Relaxed surfaces of SrAgTiTaO6 (R3)

Miller indices refer to the conventional cell with roughly a = 5.5 Å, c = 13.6 Å. A slab's termination, or an adsorbate's site, needn't be the most stable one. Unless it was free, the lattice is the bulk crystal's, which may come from another functional.

A (01-15) slab (10 Ag, 60 O, 10 Sr, 10 Ta and 10 Ti atoms), relaxed in r2SCAN with the first 32 atoms held:
100
Lattice="9.6148 0 0 -3.2008 10.6233 0 0 0 27.2535" pbc="T T F"
Ta 0.068 0.02 11.864
Ta -1.533 5.332 11.864
O 1.013 1.662 12.319
O -0.588 6.974 12.319
O 5.718 1.482 12.391
Ag 4.87 4.364 12.441
O 4.117 6.793 12.391
Ag 3.269 9.676 12.441
O -0.062 4.215 12.485
O -1.663 9.527 12.485
Ti 1.68 3.403 13.061
Ti 0.08 8.715 13.061
O 3.372 2.592 13.484
O 1.772 7.904 13.484
Sr 8.083 2.436 13.639
O 7.191 5.267 13.596
Sr 6.483 7.747 13.639
O 5.591 10.578 13.596
O 2.243 5.134 13.681
O 0.642 10.446 13.681
Ta 4.881 1.471 14.235
Ta 3.281 6.782 14.235
O 5.826 3.112 14.69
O 4.226 8.424 14.69
Ag 1.669 0.503 14.812
O 0.917 2.932 14.762
Ag 0.068 5.814 14.812
O -0.684 8.244 14.762
O 6.352 0.354 14.856
O 4.751 5.665 14.856
Ti 6.494 4.853 15.431
Ti 4.893 10.165 15.431
O -0.959 4.763 7.338
O 0.321 0.629 7.391
Ag -0.432 2.651 7.379
Ag 4.979 1.547 7.915
Ti 1.764 0.537 8.436
Ti 0.257 5.475 8.418
O 0.786 7.263 8.377
O 2.813 2.06 8.515
O 1.791 4.533 8.533
O -0.233 9.742 8.469
O 2.528 10.099 8.466
Ag -1.84 8.268 8.828
Sr 4.945 10.215 8.828
O 6.941 2.187 8.872
Sr 6.678 4.821 8.875
O 5.752 7.644 8.903
Ta 1.51 8.802 9.279
O 4.319 5.266 9.535
Ta 3.249 3.76 9.579
O 0.97 0.249 10.046
O -0.635 5.417 10.002
O 3.064 7.868 9.962
O 4.686 2.601 10.231
Ti 4.976 7.298 10.507
Ti 6.586 2.057 10.669
O 0.866 9.157 11.033
O 8.046 0.909 11.06
O 6.509 6.25 11.079
O 7.17 3.648 11.24
O 2.366 3.842 11.184
O 5.508 8.951 11.233
Sr 3.267 0.909 11.441
Sr 1.708 6.292 11.458
O 8.151 3.999 15.825
O 4.029 1.402 15.945
Sr 3.142 3.805 15.881
O 2.363 6.764 15.929
Sr 1.514 9.157 15.904
O 6.549 9.353 15.86
O 7.028 6.546 16.016
O 8.576 1.242 16.092
Ta 0.006 2.933 16.688
Ta -1.62 8.203 16.768
O 1.053 4.534 16.981
O 1.525 1.769 17.099
Ag 6.411 1.87 17.173
O 5.79 4.288 17.198
O 4.034 9.647 17.18
O -0.619 9.808 17.208
Ag 4.881 7.271 17.341
O -0.169 7.03 17.354
Ti 3.011 0.942 18.037
Ti 1.483 6.222 17.994
O 3.446 5.652 18.241
O 6.949 8.097 18.287
O 4.922 0.312 18.4
O -0.801 2.864 18.374
O 3.752 2.767 18.598
O 2.141 7.985 18.637
Ta 4.704 4.364 18.721
Sr 6.32 10.586 18.654
Sr -1.582 5.296 18.779
Ta 3.006 9.629 18.758
O 0.823 5.457 19.411
O 2.064 0.805 19.467
Ag 1.432 3.229 19.57
O 5.923 4.761 19.99
O 4.283 10.023 19.966

A (01-15) slab (10 Ag, 60 O, 10 Sr, 10 Ta and 10 Ti atoms), relaxed in r2SCAN with the first 34 atoms held:
100
Lattice="9.6148 0 0 3.2008 10.6233 0 0 0 27.3476" pbc="T T F"
Ta 1.668 5.291 11.915
Ta 3.268 10.603 11.915
O 1.762 0.826 12.369
O 7.185 3.388 12.441
O 3.363 6.138 12.369
O 8.785 8.7 12.441
Ag 6.47 0.948 12.491
O 2.276 3.548 12.536
Ag 8.07 6.259 12.491
O 3.877 8.86 12.536
Ti 3.281 1.909 13.111
Ti 4.881 7.22 13.111
O 4.243 0.298 13.534
O 5.843 5.61 13.534
O 8.904 0.417 13.646
O 10.504 5.729 13.646
Sr 9.684 2.876 13.689
O 4.706 3.041 13.731
Sr 11.284 8.188 13.689
O 6.306 8.353 13.731
Ta 6.482 3.841 14.285
Ta 8.082 9.153 14.285
O 8.176 4.687 14.74
O 9.777 9.999 14.74
O 2.384 1.938 14.812
O 3.984 7.249 14.812
O 7.09 2.098 14.906
Ag 3.269 4.809 14.862
O 8.69 7.409 14.906
Ag 4.87 10.121 14.862
Ti 8.094 0.458 15.482
Ti 9.695 5.77 15.482
O 10.657 4.159 15.905
O 12.257 9.471 15.905
O 2.092 4.986 7.364
O 5.718 0.682 7.85
Ag 8.462 9.123 7.842
Ti 3.359 4.711 8.471
Ti 4.98 10.072 8.54
O 4.226 3.09 8.631
O 4.62 6.139 8.658
O 7.946 7.117 8.716
O 5.749 8.562 8.746
Sr 9.765 5.455 8.837
O 2.972 0.645 8.896
Sr 7.956 0.637 8.915
O 8.894 3.111 9.004
O 10.675 8.714 8.987
Ag 2.921 7.65 9.076
Ta 4.902 1.422 9.373
Ta 6.321 6.615 9.496
O 3.788 10.217 9.853
O 6.906 4.922 10.019
O 6.486 2.188 10.059
O 2.447 4.808 10.064
Ag 1.608 2.416 10.165
O 8.602 10.141 10.178
Ti 8.136 3.317 10.632
Ti 9.853 8.757 10.67
O 10.485 6.947 11.073
O 8.994 1.669 11.192
O 3.998 1.773 11.188
O 5.921 7.262 11.191
O 9.523 4.446 11.3
O 11.133 9.779 11.414
Sr 4.9 4.134 11.456
Sr 6.591 9.712 11.479
Sr 4.919 1.554 16.034
O 5.733 4.266 15.996
Sr 6.266 6.689 15.974
O 11.133 6.836 16.046
O 7.214 9.665 15.968
O 9.477 1.579 16.14
Ta 1.639 2.483 16.759
Ta 3.187 7.69 16.781
O 3.403 3.201 17.056
O 7.137 0.368 17.216
O 8.766 5.842 17.239
O 3.921 5.973 17.298
O 4.873 8.61 17.256
O 2.087 0.637 17.435
Ti 6.508 9.763 17.622
Ag 8.24 3.349 17.914
Ti 4.754 4.336 18.109
O 4.464 0.329 18.314
Sr 12.744 10.577 18.299
O 5.745 2.702 18.448
O 0.977 3.032 18.402
O 11.94 8.033 18.41
O 7.316 8.16 18.397
Sr 1.657 5.412 18.737
O 6.371 5.383 18.73
Ta 7.904 6.441 18.782
Ta 6.48 0.975 18.944
Ag 3.326 2.046 19.449
O 8.161 1.525 19.453
O 3.71 4.332 19.491
Ag 10.21 8.684 19.603
O 9.26 6.329 19.999
O 9.322 10.449 20.333

A (2-1-13) slab (5 Ag, 30 O, 5 Sr, 5 Ta and 5 Ti atoms), relaxed in r2SCAN with the first 19 atoms held:
50
Lattice="5.5583 0 0 -2.7684 9.2012 0 0 0 27.3498" pbc="T T F"
O 1.298 4.776 11.441
O 0.036 8.996 11.429
O 4.11 4.57 11.508
Ti 0.095 3.373 11.972
O 1.529 2.141 12.323
O 4.305 1.961 12.435
Ag 0.075 6.712 12.548
O 2.814 6.882 12.451
Ta 2.864 0.862 13.149
Sr 2.866 4.207 13.739
O 0.036 3.979 13.796
O -1.47 8.96 13.808
O 1.342 8.754 13.876
Ti 2.885 7.557 14.339
O -1.24 6.325 14.69
O 2.814 1.864 14.819
O 1.536 6.145 14.802
Ag 0.075 1.695 14.915
Ta 0.095 5.046 15.516
O 0.116 2.733 7.338
Ta -0.066 1.483 8.617
O 3.89 0.513 8.815
Sr 0.182 4.851 8.893
O 1.295 0.281 9.059
O 2.702 4.723 9.145
Ti 0.058 8.321 9.758
O -1.195 6.909 9.88
O 1.498 7.179 9.875
Ag 2.76 2.567 10.024
O -0.04 2.634 10.08
Ta 2.87 5.81 10.693
Sr -2.695 9.165 11.575
O 2.781 8.18 16.103
Sr 0.12 8.51 16.054
O 4.069 4.065 16.209
O 1.297 3.744 16.278
Ti 2.853 2.597 16.875
O 1.577 1.077 17.15
O 4.37 1.375 17.056
O 0.186 6.132 17.187
Ag 2.84 5.941 17.268
Ta 0.056 0.168 18.027
O 2.829 3.176 18.543
O -1.696 7.748 18.59
Sr 0.069 3.554 18.673
O 1.159 8.396 18.651
Ti -0.038 6.962 18.847
O 0.266 1.23 19.508
Ag 2.73 1.05 19.566
O 0.099 5.64 19.911

A (02-21) slab (5 Ag, 30 O, 5 Sr, 5 Ta and 5 Ti atoms), relaxed in r2SCAN with the first 17 atoms held:
50
Lattice="5.5475 0 0 -2.7738 9.2255 0 0 0 27.0789" pbc="T T F"
Ti 2.774 4.284 11.692
O 4.248 2.985 12.1
O -0.195 7.566 12.282
Sr 2.774 7.623 12.281
O 1.494 2.927 12.431
Ta 0 1.757 12.873
O 4.038 0.463 13.259
O 3.005 5.043 13.444
Ag 0 5.094 13.461
O 1.278 0.394 13.653
Ti 0 8.48 14.058
O 1.475 7.181 14.465
O -0.195 2.536 14.648
Sr 2.774 2.594 14.646
O -1.28 7.123 14.797
Ta 2.774 5.953 15.238
O 1.265 4.659 15.624
O 2.736 3.24 6.856
Ag 1.497 4.797 7.505
O 1.389 0.886 8.319
Ta 2.756 2.133 8.306
O 4.444 1.402 8.596
O 0.219 5.785 8.793
Ti 0.046 0.004 9.459
O -1.53 7.879 9.828
O 2.552 3.174 9.858
Sr -0.046 3.51 10.011
O 1.35 8.162 10.008
Ta -0.034 6.749 10.367
O -1.433 5.394 10.945
O 0.269 0.907 11.009
Ag 2.788 0.771 11.189
O 1.355 5.451 11.236
Ag 5.489 0.154 15.816
O 0.226 9.198 15.869
O 4.047 4.683 16.023
Ti -0.026 3.508 16.498
O 1.316 1.956 16.875
Sr -0.028 6.677 16.981
O 2.514 6.91 16.97
O 4.181 2.148 17.096
Ta 2.768 1.004 17.721
O 0.202 4.219 18.119
O -1.135 8.637 18.332
Ti 2.785 7.784 18.585
O 1.527 9.133 18.683
Ag 2.554 4.334 19.214
Sr -0.056 2.102 19.264
O 2.526 2.087 19.283
O 2.751 6.437 19.671

A (01-12) slab (3 Ag, 18 O, 3 Sr, 3 Ta and 3 Ti atoms), relaxed in r2SCAN with the first 10 atoms held:
30
Lattice="5.5475 0 0 0 5.5583 0 0 0 25.4153" pbc="T T F"
O 1.265 1.529 11.626
O 1.475 4.305 11.651
Ti 0 0.095 11.835
Ta 2.774 2.864 11.828
O 4.268 4.11 11.926
O 4.052 1.298 11.953
O 0.231 0.036 13.743
Ag 2.774 0.075 13.781
O 2.579 2.814 13.766
Sr 0 2.866 13.789
O 4.096 1.391 7.635
O 4.1 4.217 7.623
O 1.368 1.4 7.89
O 1.371 4.212 7.892
Ta 5.545 0.037 7.955
Ti 2.894 2.824 7.95
Ag 0.096 2.831 9.711
O 5.337 0.022 9.783
Sr 2.743 0.075 9.799
O 3.013 2.802 9.755
O 4.297 1.575 15.566
O 3.99 4.384 15.595
Ta 5.527 0.051 15.84
O 1.565 1.269 15.871
Ti 2.775 2.793 15.897
O 1.23 4.049 15.942
Ag 5.422 2.776 17.574
Sr 2.787 5.512 17.638
O 5.34 0.138 17.723
O 3.018 2.84 17.681
